Relaxed surfaces of Al3Ti2LiO9 (P3)

Miller indices refer to the conventional cell with roughly a = 4.9 Å, c = 13.3 Å. A slab's termination, or an adsorbate's site, needn't be the most stable one. Unless it was free, the lattice is the bulk crystal's, which may come from another functional.

A (01-13) slab (24 Al, 8 Li, 72 O and 16 Ti atoms), relaxed in r2SCAN with the first 44 atoms held:
120
Lattice="4.8686 0 0 -2.4343 18.431 0 0 0 26.6003" pbc="T T F"
O 0.809 7.084 11.131
O -0.887 10.595 11.395
Al 2.434 14.662 11.418
O 1.65 4.386 11.474
Ti 2.434 6.339 11.542
O 1.675 16.511 11.469
Al 0 12.173 11.834
O 3.431 7.831 11.923
O 0.737 13.988 11.904
Ti 0 3.746 12.056
O 0.767 1.816 12.211
O 1.658 11.511 12.366
O 4.029 5.351 12.496
Li 2.434 9.435 12.485
Ti 2.434 1.163 12.561
O -0.752 17.609 12.632
Al 0 6.966 12.883
O 0.629 8.793 12.942
O 3.436 2.608 13.05
O -1.679 15.108 13.091
Al 2.434 16.957 13.117
O 1.623 6.283 13.483
O -0.771 12.566 13.484
O 3.945 0.08 13.588
Li 2.434 4.202 13.558
Al 0 14.374 13.622
Al 0 1.664 14.021
O 0.666 3.519 14.016
Ti 2.434 11.903 14.021
O 0.942 15.985 14.02
O 3.243 9.977 14.197
O 1.675 0.974 14.535
O -0.784 7.28 14.541
O 1.547 13.488 14.462
Al 0 17.556 14.484
Ti 0 9.232 14.609
Al 2.434 15.066 14.901
O 0.996 10.725 14.99
O -1.697 16.882 14.971
Ti 2.434 6.639 15.123
O 3.201 4.71 15.277
O -0.776 14.404 15.433
O 1.595 8.244 15.562
Li 0 12.329 15.552
O 1.834 0.247 7.196
O -0.835 7.113 7.229
Li -0.417 16.787 7.241
O 1.42 12.839 7.416
O -2.023 15.806 7.723
O 0.779 10.121 7.819
O 3.453 4.361 7.916
Al 0.102 8.477 7.875
Ti 2.731 6.123 8.035
Al 2.46 14.017 8.073
O 1.679 7.798 8.261
Al 0.157 11.921 8.304
O 4.06 1.621 8.357
O -0.784 13.534 8.508
Ti -0.077 3.193 8.579
Ti 2.379 0.671 8.709
O 1.145 4.962 8.667
Al 2.328 9.54 8.785
O 3.236 11.08 8.883
O 0.77 17.286 9.053
O 1.585 2.493 9.238
Ti 2.422 16.56 9.325
O -0.889 8.646 9.353
Li 0.179 6.282 9.557
O 1.67 14.672 9.635
Al 2.375 4.046 9.719
O -1.435 18.057 9.834
O 3.165 5.944 9.855
O 0.794 12.207 10.064
Al -0.019 14.054 10.06
O 4.043 3.478 10.335
O 1.612 9.693 10.442
Al 2.473 11.545 10.522
O -0.929 15.608 10.491
Li -0.014 1.036 10.574
Al 0.003 17.206 10.914
O 3.056 0.604 10.962
Ti -0.031 9.049 10.977
O -1.484 13.087 11.015
O 4.071 2.14 15.573
Ti -0.009 3.968 15.689
Al 2.453 9.808 15.95
O 1.053 5.538 16.077
O 2.956 11.717 16.121
O 0.788 17.852 16.085
Al 2.475 1.593 16.206
Li 0.071 7.082 16.625
O -0.783 9.241 16.628
O 1.703 15.371 16.619
Al 2.434 17.155 16.674
O 1.583 3.116 16.819
Al 2.57 4.691 17.049
O 3.14 6.538 17.117
Ti 0.038 14.806 17.11
O 0.869 0.267 17.177
O 0.369 12.786 17.255
O 4.165 4.051 17.581
O 1.699 10.015 17.609
Ti 1.913 11.832 17.61
O -0.905 16.338 17.568
Al 0.018 17.905 17.717
O 3.009 1.196 17.904
O 0.872 7.7 18.386
Ti -0.13 9.337 18.367
Al 4.602 0.816 18.472
Al 0.715 3.503 18.469
O 1.573 17.439 18.575
O 1.796 4.95 18.746
Ti 2.394 6.902 18.714
Al -0.408 12.728 18.932
O 2.728 12.763 18.897
O 0.144 14.405 19.033
O -0.027 11.021 19.178
Li 1.655 15.619 19.243
O 3.462 8.27 19.294
O 0.446 2.079 19.375

A (11-20) slab (30 Al, 10 Li, 90 O and 20 Ti atoms), relaxed in r2SCAN with the first 48 atoms held:
150
Lattice="8.4327 0 0 0 13.4054 0 0 0 26.3622" pbc="T T F"
O 1.514 5.561 11.337
O 4.352 0.988 11.374
O 7.135 10.052 11.445
O 6.833 0.988 11.474
O 4.004 5.561 11.517
O 1.287 10.052 11.462
O 4.227 10.052 11.65
O 1.463 0.988 11.709
O 7.131 5.561 11.704
O 2.807 12.186 12.219
O 2.843 3.363 12.331
O 8.417 3.363 12.303
O 5.619 7.933 12.254
O 5.606 3.363 12.358
O 0.067 7.933 12.366
O 2.747 7.933 12.371
O 5.721 12.186 12.383
O 8.338 12.186 12.39
Ti 7.027 0.273 13.142
Li 4.216 1.799 13.142
Ti 1.405 2.497 13.142
Al 7.027 4.272 13.142
Ti 4.216 4.736 13.142
Li 1.405 6.342 13.142
Ti 7.027 7.083 13.142
Al 4.216 8.779 13.142
Al 1.405 9.154 13.142
Al 7.027 10.876 13.142
Al 4.216 11.378 13.142
Al 1.405 13.041 13.142
O 0.136 0.988 13.808
O 5.73 5.561 13.771
O 2.617 0.988 13.908
O 2.919 10.052 13.879
O 5.503 10.052 13.897
O 8.221 5.561 13.951
O 5.68 0.988 14.144
O 2.915 5.561 14.138
O 0.01 10.052 14.084
O 4.201 3.363 14.737
O 1.402 7.933 14.689
O 7.023 12.186 14.653
O 1.389 3.363 14.792
O 7.059 3.363 14.765
O 4.284 7.933 14.8
O 6.963 7.933 14.805
O 1.504 12.186 14.817
O 4.122 12.186 14.824
O 2.833 3.313 7.412
O 8.399 3.414 7.421
O 2.845 12.299 7.429
O 5.638 8.076 7.464
O 5.512 3.14 7.619
O 0.066 7.92 7.602
O 2.724 8.076 7.559
O 8.229 11.911 7.618
O 5.742 12.053 7.611
Li 1.648 6.451 7.95
Li 4.237 1.619 8.002
O 0.258 0.847 8.149
Ti 1.334 2.605 8.198
Al 6.963 4.068 8.225
Ti 4.223 4.318 8.197
O 5.797 5.499 8.219
Ti 6.973 7.202 8.228
Al 1.349 12.717 8.172
Ti 6.995 13.373 8.21
Al 4.183 8.624 8.341
Al 4.109 11.536 8.349
Al 1.417 8.927 8.393
Al 6.998 10.834 8.457
O 2.578 1.093 9.017
O 8.131 5.515 8.98
O 2.933 10.103 9.01
O 5.455 10.051 9.041
O 5.769 0.898 9.2
O 3.004 5.513 9.197
O 0.006 9.987 9.256
O 7.048 3.334 9.926
O 1.331 3.386 9.901
O 4.2 3.375 9.897
O 1.377 7.893 9.926
O 7.059 12.212 9.854
O 4.298 7.896 9.997
O 6.914 7.918 9.982
O 1.476 12.203 9.959
O 4.115 12.231 10.019
Ti 2.771 0.321 10.609
Ti 8.406 4.798 10.604
Ti 5.613 2.465 10.747
Al 2.784 4.294 10.677
Li 5.612 6.401 10.733
Ti 2.807 7.021 10.716
Al 8.391 8.741 10.729
Al 5.602 9.129 10.72
Al 2.82 10.883 10.738
Al 5.605 13.067 10.743
Li 8.429 1.952 10.823
Al 0.043 11.343 10.764
Ti 2.853 0.266 15.543
Li 8.335 1.794 15.519
Al 0.02 8.766 15.538
Al 5.64 9.121 15.542
Al 2.794 10.883 15.505
Al 2.842 4.277 15.604
Ti 0.032 4.695 15.558
Li 5.55 6.337 15.564
Ti 2.812 7.085 15.642
Al 8.418 11.373 15.588
Al 5.647 13.1 15.573
Ti 5.622 2.547 15.687
O 4.301 1.052 16.235
O 1.496 5.541 16.216
O 7.157 10.02 16.247
O 6.793 1.062 16.341
O 1.316 10.076 16.263
O 3.959 5.614 16.408
O 4.24 10.079 16.383
O 1.373 0.999 16.472
O 7.08 5.576 16.506
O 0.155 7.875 17.13
O 2.771 12.229 17.138
O 2.85 3.349 17.245
O 5.629 7.962 17.2
O 5.63 3.351 17.328
O 2.776 7.933 17.342
O 5.613 12.362 17.257
O 8.4 3.43 17.385
O 8.295 12.075 17.367
Ti 7.217 6.938 17.849
Al 4.261 11.314 17.836
Ti 1.483 2.276 17.901
Al 4.29 8.911 17.907
Al 1.513 9.326 17.934
Al 1.309 13.128 17.911
Al 7.01 4.398 18.012
Al 7.215 10.527 17.995
Ti 6.843 0.36 18.088
Ti 4.118 4.819 18.115
Li 4.215 1.524 18.219
Li 1.469 6.065 18.242
O 3.05 10.045 18.616
O 5.55 10.221 18.603
O 0.095 0.856 18.695
O 2.474 1.018 18.73
O 5.724 5.46 18.738
O 8.122 5.742 18.807
O 0.093 9.785 18.838
O 5.734 1.051 19.129
O 2.921 5.374 19.144

A (10-11) slab (18 Al, 6 Li, 54 O and 12 Ti atoms), relaxed in r2SCAN with the first 33 atoms held:
90
Lattice="4.8686 0 0 2.4343 14.0528 0 0 0 26.416" pbc="T T F"
O 3.243 2.711 11.022
O 3.201 11.986 10.973
O 4.109 9.545 11.372
O 4.057 0.266 11.471
O 1.658 5.058 11.467
Al 2.434 10.332 11.723
Al 2.434 1.124 11.774
Al 4.869 5.845 11.785
O 0.996 2.384 12.061
O 5.87 11.64 12.074
O 3.377 7.062 12.157
Ti 2.434 3.804 12.617
Al 4.869 8.324 12.565
Ti 2.434 13.062 12.582
O 4.098 4.596 12.933
O 1.683 9.066 12.898
O 4.085 13.883 12.857
O 3.1 11.241 13.34
O 3.063 1.963 13.398
O 5.606 6.669 13.404
Li 4.869 2.676 13.735
Li 4.869 11.974 13.713
Al 2.434 7.423 13.755
O 1.547 4.193 14.216
O 3.945 8.671 14.152
O 6.464 13.461 14.197
Ti 2.434 0.723 14.594
Al 4.869 5.359 14.579
Ti 2.434 10.097 14.596
O 0.809 1.446 15.044
O 3.189 6.18 14.961
O 5.635 10.721 14.995
O 1.675 8.28 15.394
O 4.342 3.85 7.274
O 4.378 13.095 7.297
O 1.715 1.735 7.394
O 3.891 6.453 7.382
O 6.645 11.002 7.439
Al 5.076 2.412 7.861
Al 5.131 11.638 7.859
Al 2.454 7.137 8.065
O 6.132 8.427 8.142
Ti 2.389 0.427 8.377
Ti 4.699 5.221 8.401
Al 2.367 9.859 8.57
O 4.155 1.089 8.656
O 1.608 5.788 8.815
O 4.148 10.304 8.769
O 0.628 3.252 9.419
O 5.54 12.536 9.421
O 3.299 7.9 9.474
Al 4.958 8.669 9.672
Li 2.317 4.034 9.819
Li 2.381 13.341 9.753
O 1.557 0.686 10.125
O 3.914 5.426 10.172
O 6.374 9.956 10.174
Ti 4.892 1.993 10.568
Al 2.473 6.603 10.625
Ti 4.869 11.361 10.612
O 5.66 7.426 10.927
O 4.112 3.832 15.517
O 4.05 13.085 15.547
Al 2.457 4.573 15.683
Al 4.877 9.13 15.678
Al 2.444 13.94 15.76
O 3.466 1.127 16.093
O 3.449 10.428 16.092
O 1.033 5.769 16.161
Ti 4.832 2.519 16.749
Al 2.431 7.095 16.66
O 1.666 3.373 16.834
Ti 4.78 11.794 16.755
O 3.976 8.045 16.879
O 6.441 12.765 16.93
O 0.71 0.797 17.545
O 5.632 10.079 17.461
O 3.382 5.525 17.569
Al 5.186 5.744 17.856
Li 2.683 1.1 18.014
Li 2.672 10.325 18.004
O 3.79 2.861 18.207
O 1.266 7.261 18.162
Al 2.508 4.086 18.306
O 3.83 12.036 18.253
Ti 4.888 8.709 18.422
Ti 2.46 13.428 18.482
O 1.076 4.693 19.007
O 3.558 9.149 19.353
O 6.019 13.928 19.395

A (0001) slab (6 Al, 2 Li, 18 O and 4 Ti atoms), relaxed in r2SCAN with the first 12 atoms held:
30
Lattice="4.8686 0 0 -2.4343 4.2163 0 0 0 27.4676" pbc="T T F"
Al 0 2.811 11.349
Ti 0 0 11.813
O 0.629 1.514 12.637
O -1.438 2.915 12.637
O 0.809 4.004 12.637
Li 2.434 1.405 13.418
Ti 0 2.811 14.159
O 1.658 0.067 15.01
O 3.981 1.402 15.01
O 1.664 2.747 15.01
Al 0 0 15.856
Al 2.434 1.405 16.231
O 3.195 0.09 8.142
O 0.915 1.404 8.142
O 3.193 2.722 8.142
Ti 0 2.811 8.723
Li 0 0 8.963
Ti 2.434 1.405 9.205
O -0.719 1.458 10.348
O 1.531 2.864 10.348
O -0.812 4.11 10.348
O 3.354 0.028 17.156
O 0.782 1.298 17.156
O 3.168 2.89 17.156
Al 0 2.811 18.163
Al 0 0 18.449
O -0.73 1.448 19.261
Al 2.434 1.405 19.294
O 1.545 2.86 19.261
O -0.815 4.124 19.261

A (10-11) slab (18 Al, 6 Li, 54 O and 12 Ti atoms), relaxed in r2SCAN with the first 39 atoms held:
90
Lattice="4.8686 0 0 2.4343 14.0528 0 0 0 28.1563" pbc="T T F"
Al 2.434 10.332 11.628
Al 2.434 1.124 11.679
Al 4.869 5.845 11.69
O 0.996 2.384 11.966
O 5.87 11.64 11.979
O 3.377 7.062 12.062
Ti 2.434 3.804 12.522
Al 4.869 8.324 12.47
Ti 2.434 13.062 12.487
O 4.098 4.596 12.838
O 1.683 9.066 12.803
O 4.085 13.883 12.762
O 3.1 11.241 13.245
O 3.063 1.963 13.303
O 5.606 6.669 13.309
Li 4.869 2.676 13.64
Li 4.869 11.974 13.618
Al 2.434 7.423 13.66
O 1.547 4.193 14.121
O 3.945 8.671 14.057
O 6.464 13.461 14.102
Ti 2.434 0.723 14.499
Al 4.869 5.359 14.484
Ti 2.434 10.097 14.501
O 0.809 1.446 14.949
O 3.189 6.18 14.866
O 5.635 10.721 14.9
O 1.675 8.28 15.299
O 4.092 3.793 15.394
O 4.057 13.054 15.398
Al 2.434 4.58 15.712
Al 4.869 9.067 15.65
Al 2.434 13.911 15.701
O 3.431 1.119 15.988
O 3.436 10.375 16.001
O 5.811 5.797 16.084
Ti 4.869 2.539 16.544
Al 2.434 7.059 16.492
Ti 4.869 11.797 16.509
O 3.927 5.714 7.348
O 2.055 8.429 7.3
Al 2.746 6.927 7.798
Al 2.618 9.4 8.615
Ti 4.919 5.01 8.679
O 1.654 5.917 8.799
O 4.181 10.115 8.832
O 5.315 3.279 9.036
O 5.66 12.621 9.21
O 3.351 7.764 9.355
Li 2.52 13.273 9.644
Li 2.311 3.814 9.731
Al 4.826 8.784 9.892
O 6.413 9.817 9.983
O 1.379 0.756 10.101
O 3.929 5.394 10.167
Ti 4.954 11.515 10.243
Ti 4.977 1.944 10.472
Al 2.441 6.569 10.533
O 5.649 7.425 10.841
O 3.218 11.964 10.82
O 3.203 2.693 10.897
O 1.616 5.04 11.318
O 4.045 0.306 11.352
O 4.086 9.497 11.363
O 1.661 3.339 16.793
O 6.492 12.604 16.802
O 4.093 7.918 16.864
O 3.268 5.441 17.301
O 5.585 9.945 17.35
O 0.628 0.732 17.367
Li 2.467 10.835 17.538
Li 2.53 1.21 17.745
Al 4.986 5.944 17.896
O 1.523 7.4 18.026
O 3.837 2.934 18.054
O 3.942 12.093 18.113
Al 2.477 4.089 18.227
Ti 4.978 8.729 18.525
Ti 2.382 13.581 18.644
O 1.136 4.91 18.921
O 3.318 9.454 18.995
O 3.177 0.008 19.104
O 4.12 7.017 19.264
Al 2.57 7.772 19.384
O 6.325 11.678 19.578
Al 4.686 12.615 19.719
O 3.317 13.687 20.117
O 6.237 8.764 20.252
Ti 2.477 10.481 20.358
O 3.957 11.25 20.868

A (11-23) slab (30 Al, 10 Li, 90 O and 20 Ti atoms), relaxed in r2SCAN with the first 51 atoms held:
150
Lattice="8.4327 0 0 -4.2163 15.2656 0 0 0 25.1479" pbc="T T F"
O 2.617 0.07 10.616
O 4.004 5.27 10.603
Al -2.811 13.781 10.59
O 0.01 10.442 10.709
O 5.68 0.183 10.822
O -1.302 5.36 10.768
Ti -1.405 7.384 11.302
Ti 5.622 2.193 11.358
Al 0 12.321 11.385
Al 2.811 11.88 11.625
Li 0 1.58 11.692
Li 1.405 6.733 11.657
O -0.016 3.717 12.345
O 1.402 8.871 12.254
O 2.807 13.753 12.326
Ti 2.811 0.24 12.422
O 2.843 3.73 12.369
O 5.606 3.743 12.393
Ti 4.216 5.324 12.425
O -1.47 8.927 12.356
O 4.284 8.924 12.352
Al -2.811 10.367 12.449
O -2.712 13.831 12.47
O -0.095 13.835 12.476
Al 7.027 4.916 12.647
O 5.73 6.348 12.583
Al 0 10.039 12.628
O 4.352 1.187 12.665
O -0.212 6.435 12.741
O -1.297 11.509 12.667
O 1.287 11.517 12.682
Al 1.405 14.945 12.727
O 6.833 1.235 12.753
O 4.227 11.607 12.847
O 2.915 6.524 12.905
O 1.463 1.347 12.96
Ti 2.811 8.549 13.44
Ti 1.405 3.358 13.496
Al 4.216 13.486 13.523
Li 4.216 2.744 13.83
Li 5.622 7.898 13.794
Al -1.405 13.044 13.763
O 5.619 10.035 14.392
O 1.389 4.908 14.531
O 4.201 4.881 14.482
O 7.059 4.895 14.507
O 0.067 10.089 14.489
O 2.747 10.091 14.494
O -1.41 14.917 14.463
Ti 7.027 1.404 14.56
Ti 0 6.488 14.562
O 5.71 3.485 7.465
Li 6.626 5.058 7.649
Li 4.058 14.733 7.577
Li 1.268 4.661 7.675
O -1.344 6.743 7.804
O -0.03 1.316 8.017
O 2.863 1.459 8.019
O 1.451 6.536 8.037
O 4.313 6.842 7.981
O 0.187 13.923 7.975
Al 2.704 9.824 8.127
O 2.882 11.521 8.06
Ti 4.246 2.694 8.271
O -2.512 11.544 8.275
O 0.002 11.559 8.323
Ti -1.324 13.061 8.33
O 5.572 1.362 8.394
Al 7.021 2.434 8.353
O -0.336 3.963 8.393
Al 0.039 7.682 8.382
Al 5.774 7.817 8.36
O -1.332 9.036 8.396
O 3.022 4.228 8.53
O 1.253 9.089 8.495
Al 1.448 12.639 8.503
O 2.654 14.038 8.499
O 4.314 9.386 8.575
O -2.722 14.29 8.581
Ti 2.989 6.244 8.992
Ti 1.433 1.05 9.078
Li 4.416 0.136 9.208
Al -1.21 10.548 9.241
Al 4.463 11.273 9.24
O 1.394 2.581 10.197
O 4.207 2.654 10.23
Ti -0.05 4.162 10.184
O 5.616 7.739 10.203
O 2.792 7.787 10.239
O -1.335 12.776 10.247
Ti 2.831 14.355 10.223
O 7.049 2.558 10.27
O 0.085 7.731 10.28
Al 2.77 3.828 10.418
O 1.468 5.145 10.422
Al 1.393 9.103 10.373
O 1.523 12.685 10.393
O 4.161 12.666 10.389
O 0.162 -0.001 10.528
Al 4.225 8.908 10.473
O 2.872 10.328 10.517
O 5.508 10.379 10.584
Al 1.365 11.493 14.464
Al 2.832 6.041 14.703
Al 4.241 11.162 14.653
O 1.492 15 14.674
Al 1.487 0.918 14.76
O 1.537 7.476 14.8
O 2.863 12.595 14.8
O -2.973 12.684 14.767
O 4.146 15.03 14.838
O 0.154 2.324 14.852
O 2.676 2.432 14.934
O 4.033 7.634 14.926
O -0.015 12.65 14.906
O -1.347 7.652 15.035
O 5.676 2.523 15.056
Ti -1.357 9.746 15.691
Ti 5.697 4.566 15.75
Al 2.501 13.981 15.876
Al -0.153 14.76 15.878
Li 1.192 8.905 15.972
Li -0.131 3.69 16.092
O 4.324 11.209 16.571
Al -2.833 12.686 16.562
O 1.547 0.962 16.68
Ti 2.867 2.431 16.702
O 2.875 6.07 16.675
Ti 4.249 7.596 16.668
O 1.299 11.139 16.71
Al -0.099 12.407 16.698
O 6.952 0.847 16.781
O 4.205 1.024 16.836
O 5.613 6.183 16.836
Al -1.422 7.375 16.827
O -1.532 11.285 16.751
Al 0.093 0.148 16.851
Al 5.64 2.149 16.855
O -0.075 6.099 16.871
O -1.392 13.705 16.897
O 1.102 13.742 16.91
O 6.704 3.608 17.014
O 5.636 8.652 17.026
O -0.357 8.803 16.993
O 4.273 3.476 17.095
O 4.111 13.721 17.095
Ti 2.861 10.555 17.32
O 1.461 3.671 17.429
O 2.859 8.793 17.413
Ti 1.455 5.416 17.491

A (10-10) slab (18 Al, 6 Li, 54 O and 12 Ti atoms), relaxed in r2SCAN with the first 30 atoms held:
90
Lattice="4.8686 0 0 0 13.4054 0 0 0 26.1977" pbc="T T F"
O 3.1 0.988 11.566
O 1.658 7.933 11.635
Li 0 1.799 11.702
O 1.595 3.363 11.718
Ti 0 4.736 11.702
Al 0 8.779 11.702
O 3.377 10.052 11.692
Al 0 11.378 11.702
O 1.683 12.186 11.797
O 3.243 5.561 11.914
O 0.996 5.561 13.004
O 0.737 10.052 12.999
Ti 2.434 0.273 13.108
O 4.057 3.363 13.076
Al 2.434 4.272 13.108
Ti 2.434 7.083 13.108
Al 2.434 10.876 13.108
O 3.945 12.186 13.112
O 4.098 7.933 13.172
O 0.767 0.988 13.301
O 3.063 5.561 14.405
O 1.675 12.186 14.414
O 3.436 0.988 14.455
Ti 0 2.497 14.513
O 1.65 3.363 14.529
Li 0 6.342 14.513
O 1.547 7.933 14.516
Al 0 9.154 14.513
Al 0 13.041 14.513
O 3.189 10.052 14.631
O 1.906 10.124 6.757
O 0.813 1.148 7.232
Li 2.572 1.868 7.406
O 3.702 3.582 7.386
O 3.965 7.79 7.386
O 0.706 5.559 7.623
Al 2.608 8.824 7.641
Al 2.6 11.368 7.713
O 4.189 12.064 7.681
Ti 2.36 4.709 7.774
Ti 0.107 0.352 8.525
O 1.513 3.402 8.833
Al 4.746 4.257 8.826
Ti 4.838 7.074 8.772
O 3.333 5.628 8.911
O 1.594 8.057 8.888
O 3.286 10.032 8.893
O 1.531 12.156 8.885
O 3.269 1.015 8.992
Al 4.822 11.063 9.105
O 1.058 0.994 10.127
O 0.595 5.545 10.163
Ti 2.393 2.428 10.29
O 4.031 3.358 10.272
O 3.979 7.931 10.29
O 4.097 12.21 10.295
Al 2.473 13.096 10.281
Li 2.386 6.372 10.389
Al 2.455 9.12 10.354
O 0.783 10.074 10.42
O 0.715 0.999 15.846
Li 2.481 1.872 15.793
O 4.081 7.914 15.843
Ti 2.372 4.775 15.902
Al 2.451 8.698 15.868
O 0.987 10.059 15.924
Al 2.501 11.313 15.858
O 4.002 3.319 15.967
O 4.125 12.286 16.002
O 0.759 5.482 16.111
O 3.29 10.075 17.18
O 1.564 12.18 17.225
Ti 0.144 0.165 17.342
O 3.345 5.538 17.266
O 1.597 7.924 17.336
O 1.511 3.335 17.379
O 3.346 1.032 17.546
Al 4.785 4.361 17.501
Al 0.126 10.752 17.535
Ti 4.753 7.086 17.572
Al 2.409 9.115 18.435
Al 2.593 12.943 18.409
Ti 2.479 2.402 18.519
O 4.147 12.209 18.55
O 0.564 5.71 18.597
Li 2.332 6.322 18.651
O 3.92 3.315 18.837
O 3.675 7.924 18.822
O 1.382 0.742 18.946
O 1.087 10.106 18.873

A (2-1-13) slab (30 Al, 10 Li, 90 O and 20 Ti atoms), relaxed in r2SCAN with the first 51 atoms held:
150
Lattice="8.4327 0 0 4.2163 15.2656 0 0 0 25.2093" pbc="T T F"
O 8.221 1.002 10.617
Ti 7.027 2.726 10.635
O 4.227 6.047 10.745
O 5.68 10.996 10.736
O 2.915 0.913 10.781
Al 5.622 9.123 11.347
Al 4.216 4.216 11.446
Al 7.027 14.359 11.428
Al 1.405 4.545 11.625
Ti 4.216 14.767 11.65
Ti 2.811 9.683 11.652
O 2.807 7.649 12.265
Li 5.622 0.911 12.418
O 1.402 2.733 12.4
Al 7.027 6.057 12.449
O 5.721 7.57 12.409
O 8.338 7.567 12.416
Li 8.433 11.022 12.382
O 4.201 12.798 12.394
O 7.059 12.784 12.418
O 9.822 12.771 12.442
O 4.284 2.679 12.497
O 6.963 2.677 12.502
O 4.352 9.992 12.579
O 5.73 15.189 12.596
O 2.919 4.981 12.702
O 5.503 4.972 12.718
Al 4.216 6.498 12.69
O 6.833 9.944 12.668
Ti 5.622 11.636 12.716
Ti 2.811 1.561 12.772
O 8.221 15.103 12.754
O 8.443 4.882 12.882
O 9.896 9.832 12.874
O 11.347 15.014 12.919
Al 9.838 7.958 13.485
Al 8.433 3.051 13.584
Al 11.244 13.195 13.565
Al 5.622 3.38 13.763
Ti 7.027 8.518 13.79
Ti 8.433 13.602 13.788
O 7.023 6.484 14.403
O 5.619 1.568 14.537
O 9.937 6.406 14.547
Li 4.216 9.858 14.52
O 8.417 11.633 14.531
Al 2.811 4.892 14.587
O 4.122 6.402 14.553
O 5.606 11.607 14.58
O 11.275 11.62 14.556
Li 5.622 15.012 14.555
Ti 8.445 1.616 7.514
Ti 11.35 11.628 7.482
O 4.299 12.59 7.798
O 2.928 9.914 8.031
O 1.437 2.32 8.086
O 9.642 4.909 8.089
Li 8.486 13.575 8.127
O 6.976 15.021 8.112
O 12.571 15.17 8.077
Li 5.587 3.394 8.2
O 4.039 4.928 8.243
O 6.694 4.89 8.237
O 5.728 9.766 8.18
O 8.262 9.786 8.237
O 9.691 15.107 8.241
O 9.921 12.134 8.332
O 6.858 12.424 8.322
O 3.999 2.303 8.36
Al 9.973 6.554 8.423
O 5.556 7.351 8.397
O 7.13 2.153 8.504
Al 7.016 8.411 8.451
Al 4.299 8.68 8.535
Ti 5.702 13.899 8.519
Ti 2.801 3.753 8.597
O 8.356 7.161 8.579
O 2.968 7.416 8.559
Al 8.072 5.151 9.205
Al 5.429 5.724 9.197
Al 6.87 0.163 9.308
Ti 4.172 0.744 9.26
Al 9.691 10.214 9.267
Ti 6.896 10.903 9.277
O 7.036 8.763 10.248
O 5.598 3.828 10.305
O 9.905 8.72 10.321
O 8.532 11.23 10.325
O 5.581 13.897 10.334
O 8.406 13.939 10.27
O 11.283 13.879 10.266
O 5.73 1.137 10.394
Li 1.41 2.045 10.405
O 2.72 3.806 10.422
O 8.53 3.816 10.363
O 9.831 6.187 10.422
Al 2.91 7.276 10.444
O 4.135 8.726 10.351
Li 4.162 12.224 10.422
O 11.014 11.077 10.452
O 7.207 6.106 10.597
Al 8.404 7.583 10.602
Ti 9.748 12.784 10.602
O 2.787 1.492 14.658
O 8.5 1.505 14.728
Al 8.413 5.336 14.722
O 8.582 8.801 14.697
O 9.949 13.998 14.721
Ti 6.986 0.37 14.843
O 1.309 3.827 14.831
O 7.145 3.837 14.767
O 2.661 8.794 14.765
Ti 9.821 10.461 14.812
O 4.246 3.784 14.91
O 4.041 13.932 14.861
O 5.659 8.729 14.98
O 7.099 13.87 15.03
Al 4.348 1.828 15.896
Al 1.621 2.324 15.911
Al 5.799 6.716 15.863
Ti 3.006 7.433 15.917
Al 7.152 11.975 15.905
Ti 4.323 12.502 15.952
Al 6.996 3.84 16.605
O 8.262 5.234 16.575
O 2.855 5.324 16.552
O 6.965 0.174 16.682
Al 4.287 4.116 16.723
O 9.77 10.271 16.657
O 4.3 0.294 16.776
O 5.699 5.209 16.777
Li 8.558 8.73 16.772
Ti 5.836 9.196 16.805
O 7.076 10.433 16.756
Li 9.915 13.923 16.837
O 1.467 0.531 16.912
O 3.047 2.784 16.882
O 5.564 2.802 16.947
O 4.439 7.64 16.907
O 4.245 10.393 16.917
O 5.747 12.89 16.906
Ti 7.203 14.419 16.854
O 6.893 7.757 16.994
O 8.417 2.739 17.146
Al 9.722 5.854 17.095
O 8.209 12.958 17.123
Al 8.298 1.041 17.205
O 10.05 7.504 17.235
Al 11.135 10.972 17.329
O 11.371 12.647 17.255
